Relaxed structures from a DFT study of Nb on Mo's site in free-standing monolayer 2H-MoS2

They can include metastable forms and reference structures, such as a clean host or a free molecule. Learned potentials proposed many of the starting structures, and made any amorphous part.

A slab (Mo80NbS162, net moment 1 μB), relaxed in r2SCAN+rVV10:
243
Lattice="28.5506 0 0 -14.2753 24.7256 0 0 0 19" pbc="T T F"
S 3.18 1.834 7.947
S 6.356 1.832 7.945
S 9.524 1.832 7.947
S 12.692 1.832 7.949
S 15.859 1.832 7.948
S 19.026 1.832 7.946
S 22.195 1.832 7.943
S 25.371 1.834 7.946
S 0 1.887 7.934
S -1.594 4.611 7.94
S 1.595 4.611 7.94
S 4.766 4.587 7.943
S 7.937 4.582 7.946
S 11.106 4.581 7.949
S 14.275 4.58 7.95
S 17.444 4.581 7.948
S 20.614 4.582 7.944
S 23.785 4.587 7.941
S -3.178 7.345 7.94
S 0 7.349 7.939
S 3.178 7.345 7.941
S 6.35 7.332 7.946
S 9.521 7.329 7.95
S 19.03 7.329 7.948
S 22.201 7.333 7.944
S -4.762 10.082 7.945
S -1.587 10.087 7.943
S 1.588 10.087 7.944
S 4.762 10.082 7.947
S 20.617 10.076 7.949
S -6.345 12.822 7.95
S -3.172 12.826 7.948
S 0 12.828 7.948
S 3.173 12.826 7.949
S -9.504 18.301 7.949
S -6.335 18.308 7.95
S 9.504 18.301 7.949
S -11.078 21.038 7.948
S 7.912 21.05 7.946
S 11.079 21.038 7.948
S -7.912 21.05 7.947
S -4.747 21.057 7.949
S -1.583 21.06 7.95
S 1.583 21.06 7.95
S 4.748 21.057 7.948
S -12.639 23.779 7.937
S -9.484 23.799 7.946
S -6.326 23.804 7.945
S -3.164 23.808 7.948
S 0 23.808 7.949
S 3.164 23.807 7.947
S 6.326 23.804 7.944
S 9.484 23.798 7.944
S 12.64 23.779 7.937
S 12.69 7.327 7.952
S 15.86 7.328 7.951
S 7.934 10.076 7.951
S 11.105 10.074 7.953
S 14.275 10.073 7.954
S 17.446 10.074 7.952
S 6.345 12.822 7.951
S 9.517 12.819 7.953
S 12.689 12.818 7.955
S 15.861 12.818 7.954
S 19.033 12.819 7.952
S -7.926 15.562 7.951
S -4.755 15.567 7.95
S -1.585 15.569 7.95
S 1.585 15.569 7.95
S 4.755 15.566 7.951
S 7.926 15.562 7.952
S 11.101 15.561 7.953
S 14.275 15.562 7.954
S 17.45 15.562 7.953
S -3.168 18.312 7.95
S 0 18.314 7.951
S 3.168 18.312 7.951
S 6.335 18.308 7.95
S 12.685 18.305 7.952
S 15.866 18.305 7.952
S 14.276 21.053 7.953
Nb 0 0 9.492
Mo 9.528 -0.001 9.503
Mo 12.693 0 9.505
Mo 15.858 0 9.505
Mo 19.023 -0.001 9.502
Mo 7.938 2.749 9.501
Mo 11.107 2.748 9.504
Mo 14.275 2.748 9.505
Mo 17.444 2.748 9.503
Mo 20.613 2.749 9.499
Mo -1.595 2.782 9.491
Mo 1.596 2.782 9.492
Mo 4.764 2.75 9.496
Mo 23.787 2.75 9.495
Mo -3.181 5.515 9.494
Mo 0 5.519 9.493
Mo 3.181 5.515 9.495
Mo 6.35 5.5 9.5
Mo 9.52 5.496 9.504
Mo 12.69 5.495 9.506
Mo 15.86 5.495 9.506
Mo 19.031 5.496 9.503
Mo 22.201 5.5 9.498
Mo 7.934 8.244 9.505
Mo 11.105 8.242 9.508
Mo 14.275 8.242 9.508
Mo 17.446 8.242 9.507
Mo 20.617 8.244 9.503
Mo -4.763 8.251 9.499
Mo -1.588 8.257 9.497
Mo 1.588 8.257 9.498
Mo 4.763 8.251 9.501
Mo -6.346 10.992 9.504
Mo -3.174 10.996 9.502
Mo 0 10.997 9.502
Mo 3.174 10.996 9.503
Mo 6.346 10.992 9.506
Mo 9.518 10.989 9.509
Mo 12.69 10.988 9.51
Mo 15.861 10.988 9.51
Mo 19.033 10.989 9.507
Mo -7.929 13.734 9.508
Mo -4.758 13.737 9.506
Mo -1.586 13.739 9.505
Mo 1.586 13.739 9.506
Mo 4.758 13.737 9.507
Mo 7.929 13.734 9.509
Mo 11.102 13.733 9.51
Mo 14.275 13.733 9.51
Mo 17.449 13.733 9.509
Mo -9.511 16.475 9.508
Mo -6.34 16.479 9.507
Mo -3.17 16.482 9.507
Mo 0 16.484 9.507
Mo 3.17 16.482 9.508
Mo 6.34 16.479 9.508
Mo 9.511 16.475 9.508
Mo 12.688 16.477 9.508
Mo 15.863 16.477 9.508
Mo -11.089 19.213 9.504
Mo -7.919 19.222 9.505
Mo -4.751 19.227 9.506
Mo -1.584 19.229 9.507
Mo 1.584 19.229 9.507
Mo 4.752 19.227 9.506
Mo 7.919 19.222 9.505
Mo 11.089 19.213 9.504
Mo 14.275 19.225 9.504
Mo -12.664 21.952 9.498
Mo -9.495 21.966 9.501
Mo -6.331 21.973 9.504
Mo -3.166 21.976 9.506
Mo 0 21.977 9.506
Mo 3.166 21.976 9.505
Mo 6.331 21.973 9.503
Mo 9.495 21.966 9.5
Mo 12.664 21.953 9.498
Mo -11.068 24.717 9.495
Mo -7.908 24.722 9.499
Mo 7.909 24.723 9.498
Mo 11.068 24.716 9.494
S 3.176 1.835 11.041
S 25.374 1.835 11.04
S 0 1.888 11.049
S -1.593 4.609 11.045
S 1.593 4.609 11.046
S 23.789 4.585 11.049
S 14.275 21.059 11.047
S 9.487 23.802 11.05
S 6.351 1.833 11.052
S 9.521 1.832 11.058
S 12.691 1.832 11.061
S 15.861 1.832 11.06
S 19.03 1.832 11.057
S 22.199 1.833 11.051
S 4.761 4.585 11.05
S 7.933 4.58 11.057
S 11.104 4.579 11.061
S 14.276 4.579 11.062
S 17.447 4.579 11.06
S 20.618 4.58 11.055
S -3.176 7.341 11.053
S 0 7.344 11.052
S 3.175 7.341 11.054
S 6.346 7.329 11.057
S 9.518 7.326 11.062
S 12.69 7.325 11.064
S 15.862 7.325 11.063
S 19.033 7.326 11.06
S 22.205 7.329 11.056
S -4.76 10.078 11.058
S -1.587 10.082 11.057
S 1.587 10.082 11.057
S 4.759 10.078 11.06
S 7.931 10.073 11.063
S 11.103 10.072 11.065
S 14.276 10.072 11.066
S 17.448 10.072 11.064
S 20.62 10.073 11.061
S -6.343 12.82 11.063
S -3.172 12.823 11.061
S 0 12.824 11.061
S 3.171 12.823 11.062
S 6.343 12.82 11.064
S 9.516 12.818 11.066
S 12.689 12.818 11.066
S 15.862 12.818 11.066
S 19.035 12.818 11.064
S -7.926 15.563 11.064
S -4.755 15.566 11.064
S -1.585 15.568 11.063
S 1.585 15.568 11.064
S 4.755 15.566 11.064
S 7.926 15.563 11.065
S 11.101 15.564 11.065
S 14.276 15.564 11.065
S 17.45 15.563 11.064
S -9.505 18.304 11.063
S -6.336 18.31 11.063
S -3.168 18.313 11.064
S 0 18.314 11.064
S 3.168 18.313 11.064
S 6.336 18.31 11.063
S 9.505 18.305 11.063
S 12.686 18.31 11.059
S 15.865 18.309 11.059
S -11.08 21.043 11.054
S 11.08 21.043 11.053
S -7.914 21.054 11.06
S -4.749 21.059 11.062
S -1.583 21.061 11.063
S 1.584 21.061 11.063
S 4.75 21.059 11.062
S 7.914 21.054 11.059
S -12.642 23.784 11.053
S -9.488 23.802 11.051
S -6.329 23.806 11.059
S -3.166 23.809 11.061
S 0 23.81 11.062
S 3.166 23.809 11.06
S 6.329 23.807 11.057
S 12.641 23.784 11.052

A slab (Mo35NbS72, charge -1), relaxed in rev-vdW-DF2:
108
Lattice="19.0201 0 0 -9.5101 16.4719 0 0 0 19" pbc="T T F"
S 3.17 1.83 7.94
S 6.34 1.829 7.936
S 9.509 1.829 7.933
S 12.68 1.829 7.932
S 15.852 1.83 7.936
S 0.001 1.871 7.914
S -1.587 4.589 7.932
S 1.588 4.588 7.934
S 4.753 4.576 7.936
S 7.924 4.575 7.935
S 11.095 4.576 7.933
S 14.267 4.577 7.933
S -3.169 7.326 7.932
S 0 7.327 7.932
S 3.169 7.325 7.933
S 6.338 7.321 7.935
S 9.509 7.321 7.934
S 12.681 7.322 7.933
S -4.75 10.065 7.932
S -1.583 10.067 7.932
S 1.583 10.067 7.931
S 4.75 10.064 7.931
S 7.923 10.066 7.934
S 11.097 10.067 7.934
S -6.33 12.803 7.932
S -3.165 12.808 7.932
S 0 12.809 7.931
S 3.165 12.808 7.93
S 6.331 12.803 7.93
S 9.511 12.813 7.936
S -7.888 15.536 7.914
S 7.892 15.537 7.912
S -4.742 15.553 7.933
S -1.582 15.553 7.932
S 1.581 15.554 7.93
S 4.743 15.553 7.929
Nb 0.001 0 9.5
Mo 4.756 2.746 9.503
Mo 7.926 2.744 9.502
Mo 11.095 2.744 9.499
Mo 14.264 2.746 9.499
Mo -1.59 2.764 9.5
Mo 1.591 2.764 9.502
Mo -3.17 5.5 9.5
Mo 0 5.501 9.502
Mo 3.17 5.5 9.503
Mo 6.339 5.491 9.502
Mo 9.51 5.491 9.501
Mo 12.681 5.492 9.5
Mo -4.753 8.238 9.5
Mo -1.584 8.24 9.501
Mo 1.584 8.24 9.501
Mo 4.752 8.238 9.501
Mo 7.924 8.236 9.501
Mo 11.096 8.236 9.5
Mo -6.332 10.976 9.501
Mo -3.166 10.98 9.501
Mo 0 10.981 9.5
Mo 3.166 10.98 9.5
Mo 6.332 10.977 9.499
Mo 9.51 10.981 9.5
Mo -7.911 13.712 9.5
Mo -4.746 13.721 9.501
Mo -1.581 13.723 9.501
Mo 1.582 13.724 9.499
Mo 4.746 13.722 9.498
Mo 7.912 13.712 9.499
Mo -6.32 16.467 9.503
Mo -3.162 16.467 9.502
Mo 0 16.469 9.5
Mo 3.162 16.467 9.498
Mo 6.321 16.467 9.498
S 3.169 1.829 11.066
S 6.341 1.828 11.069
S 9.511 1.829 11.067
S 12.68 1.828 11.065
S 15.851 1.829 11.061
S -0.001 1.87 11.088
S -1.588 4.588 11.069
S 1.587 4.588 11.071
S 4.754 4.577 11.069
S 7.925 4.575 11.068
S 11.096 4.575 11.067
S 14.266 4.576 11.066
S -3.169 7.326 11.069
S 0 7.327 11.07
S 3.169 7.326 11.07
S 6.339 7.322 11.068
S 9.51 7.322 11.067
S 12.681 7.322 11.067
S -4.75 10.064 11.069
S -1.583 10.067 11.069
S 1.584 10.068 11.069
S 4.75 10.066 11.069
S 7.923 10.067 11.066
S 11.096 10.067 11.067
S -6.331 12.803 11.07
S -3.164 12.808 11.07
S 0.001 12.809 11.069
S 3.165 12.809 11.067
S 6.33 12.804 11.067
S 9.509 12.813 11.063
S -7.89 15.536 11.088
S 7.891 15.536 11.086
S -4.743 15.552 11.071
S -1.58 15.553 11.07
S 1.582 15.553 11.067
S 4.743 15.552 11.067

A slab (Mo80NbS162, charge -1), relaxed in r2SCAN+rVV10:
243
Lattice="28.5506 0 0 -14.2753 24.7256 0 0 0 19" pbc="T T F"
S 6.346 1.83 7.948
S 9.518 1.83 7.945
S 12.69 1.83 7.945
S 15.861 1.83 7.945
S 19.033 1.83 7.945
S 22.204 1.83 7.944
S 25.379 1.832 7.948
S 0.001 1.874 7.926
S -1.589 4.595 7.944
S 1.589 4.594 7.946
S 4.757 4.581 7.948
S 7.93 4.578 7.946
S 11.103 4.578 7.945
S 14.275 4.578 7.945
S 17.448 4.578 7.945
S 20.621 4.579 7.945
S 23.793 4.582 7.945
S -3.172 7.335 7.944
S 0 7.336 7.945
S 3.172 7.334 7.945
S 6.343 7.328 7.946
S 9.516 7.326 7.945
S 12.689 7.326 7.945
S 15.862 7.326 7.945
S 19.035 7.326 7.945
S 22.207 7.328 7.945
S -4.758 10.077 7.944
S -1.586 10.08 7.944
S 1.585 10.08 7.944
S 4.758 10.077 7.944
S 7.93 10.074 7.945
S 11.102 10.074 7.945
S 14.275 10.074 7.945
S 17.448 10.074 7.945
S 20.621 10.074 7.945
S -6.343 12.822 7.944
S -3.171 12.823 7.944
S 0 12.824 7.944
S 3.171 12.823 7.944
S 6.343 12.822 7.944
S 9.516 12.821 7.945
S 12.689 12.822 7.945
S 15.862 12.822 7.945
S 19.035 12.821 7.945
S -7.927 15.566 7.944
S -4.756 15.568 7.944
S -1.585 15.569 7.944
S 1.585 15.569 7.944
S 4.756 15.568 7.944
S 7.927 15.566 7.944
S 11.101 15.568 7.945
S 14.275 15.569 7.946
S 17.45 15.568 7.945
S -9.509 18.311 7.944
S -6.339 18.312 7.944
S -3.169 18.313 7.944
S 0 18.314 7.944
S 3.169 18.313 7.944
S 6.339 18.312 7.944
S 9.509 18.31 7.944
S 12.687 18.314 7.946
S 15.864 18.315 7.946
S -11.091 21.052 7.945
S -7.922 21.057 7.945
S -4.753 21.059 7.944
S -1.584 21.06 7.944
S 1.584 21.06 7.944
S 4.753 21.059 7.944
S 7.922 21.057 7.942
S 11.092 21.052 7.942
S 14.276 21.062 7.948
S -12.65 23.788 7.926
S -9.501 23.805 7.945
S -6.337 23.806 7.945
S -3.169 23.807 7.944
S 0 23.808 7.944
S 3.169 23.807 7.944
S 6.336 23.806 7.943
S 9.503 23.805 7.941
S 12.654 23.789 7.924
S 3.173 1.832 7.952
Nb 0.001 0 9.5
Mo 12.691 -0.002 9.5
Mo 15.86 -0.002 9.5
Mo 19.029 -0.002 9.5
Mo 4.761 2.748 9.503
Mo 7.933 2.746 9.501
Mo 11.104 2.746 9.5
Mo 14.275 2.746 9.5
Mo 17.447 2.746 9.5
Mo 20.618 2.746 9.5
Mo 23.79 2.749 9.499
Mo -1.592 2.768 9.5
Mo 1.593 2.768 9.502
Mo -3.174 5.507 9.5
Mo 0 5.509 9.502
Mo 3.173 5.507 9.503
Mo 6.344 5.497 9.502
Mo 9.517 5.494 9.5
Mo 12.689 5.494 9.5
Mo 15.862 5.494 9.5
Mo 19.034 5.494 9.5
Mo 22.206 5.497 9.5
Mo -4.759 8.247 9.5
Mo 4.758 8.248 9.501
Mo 7.93 8.243 9.5
Mo 11.102 8.242 9.5
Mo 14.275 8.242 9.5
Mo 17.448 8.242 9.5
Mo 20.621 8.243 9.5
Mo -1.586 8.251 9.501
Mo 1.586 8.251 9.501
Mo -6.344 10.991 9.5
Mo -3.172 10.994 9.5
Mo 0 10.995 9.5
Mo 3.172 10.994 9.5
Mo 6.344 10.991 9.5
Mo 9.516 10.99 9.5
Mo 12.689 10.99 9.5
Mo 15.862 10.99 9.5
Mo 19.035 10.99 9.5
Mo -7.928 13.736 9.5
Mo -4.757 13.737 9.5
Mo -1.585 13.739 9.5
Mo 1.585 13.739 9.5
Mo 4.757 13.737 9.5
Mo 7.928 13.736 9.5
Mo 11.101 13.736 9.5
Mo 14.275 13.737 9.5
Mo 17.449 13.736 9.5
Mo -9.511 16.481 9.5
Mo -6.34 16.482 9.5
Mo -3.17 16.483 9.5
Mo 0 16.484 9.5
Mo 3.17 16.483 9.5
Mo 6.34 16.482 9.5
Mo 9.512 16.48 9.5
Mo 12.687 16.483 9.501
Mo 15.863 16.483 9.5
Mo -11.093 19.224 9.501
Mo -7.923 19.226 9.5
Mo -4.753 19.228 9.5
Mo -1.584 19.229 9.5
Mo 1.584 19.229 9.5
Mo 4.753 19.228 9.5
Mo 7.923 19.226 9.5
Mo 11.093 19.224 9.499
Mo 14.275 19.229 9.5
Mo -12.675 21.962 9.5
Mo -9.505 21.971 9.501
Mo -6.336 21.974 9.501
Mo -3.168 21.975 9.5
Mo 0 21.976 9.5
Mo 3.168 21.975 9.5
Mo 6.337 21.974 9.499
Mo 9.505 21.972 9.498
Mo 12.675 21.962 9.499
Mo -11.08 24.721 9.503
Mo -7.919 24.72 9.502
Mo -4.753 24.722 9.5
Mo 7.92 24.721 9.498
Mo 11.082 24.721 9.498
S 25.378 1.831 11.049
S 3.173 1.831 11.053
S 6.347 1.829 11.057
S 9.518 1.829 11.055
S 12.69 1.83 11.056
S 15.861 1.83 11.056
S 19.033 1.83 11.056
S 22.205 1.829 11.053
S -0.001 1.873 11.076
S -1.59 4.594 11.057
S 1.588 4.594 11.059
S 4.758 4.581 11.057
S 7.93 4.578 11.056
S 11.103 4.578 11.056
S 14.275 4.578 11.056
S 17.448 4.578 11.056
S 20.621 4.578 11.055
S 23.793 4.581 11.054
S -3.173 7.335 11.057
S 0 7.336 11.058
S 3.172 7.335 11.058
S 6.343 7.328 11.056
S 9.516 7.326 11.056
S 12.689 7.326 11.056
S 15.862 7.326 11.056
S 19.035 7.326 11.056
S 22.207 7.328 11.056
S -4.758 10.077 11.056
S -1.586 10.08 11.056
S 1.586 10.08 11.057
S 4.758 10.077 11.056
S 7.93 10.074 11.056
S 11.102 10.074 11.056
S 14.275 10.074 11.056
S 17.448 10.074 11.056
S 20.621 10.074 11.056
S -6.343 12.822 11.056
S -3.171 12.823 11.057
S 0 12.824 11.057
S 3.171 12.823 11.057
S 6.343 12.822 11.056
S 9.516 12.821 11.056
S 12.689 12.822 11.056
S 15.862 12.822 11.056
S 19.035 12.821 11.056
S -7.927 15.566 11.056
S -4.756 15.568 11.057
S -1.585 15.569 11.057
S 1.585 15.569 11.057
S 4.756 15.568 11.057
S 7.927 15.566 11.056
S 11.101 15.568 11.056
S 14.275 15.569 11.055
S 17.45 15.568 11.055
S -9.509 18.31 11.057
S -6.339 18.313 11.057
S -3.169 18.313 11.057
S 0 18.314 11.057
S 3.169 18.313 11.057
S 6.339 18.312 11.056
S 9.509 18.311 11.056
S 12.686 18.315 11.054
S 15.864 18.315 11.055
S -11.092 21.052 11.057
S -7.921 21.057 11.057
S -4.753 21.059 11.057
S -1.584 21.06 11.057
S 1.584 21.06 11.057
S 4.753 21.059 11.056
S 7.923 21.058 11.055
S 11.091 21.053 11.055
S 14.275 21.062 11.051
S -12.652 23.788 11.076
S -9.502 23.804 11.059
S -6.336 23.805 11.057
S -3.169 23.807 11.056
S 0 23.808 11.056
S 3.169 23.807 11.056
S 6.337 23.805 11.055
S 9.502 23.804 11.055
S 12.653 23.788 11.074
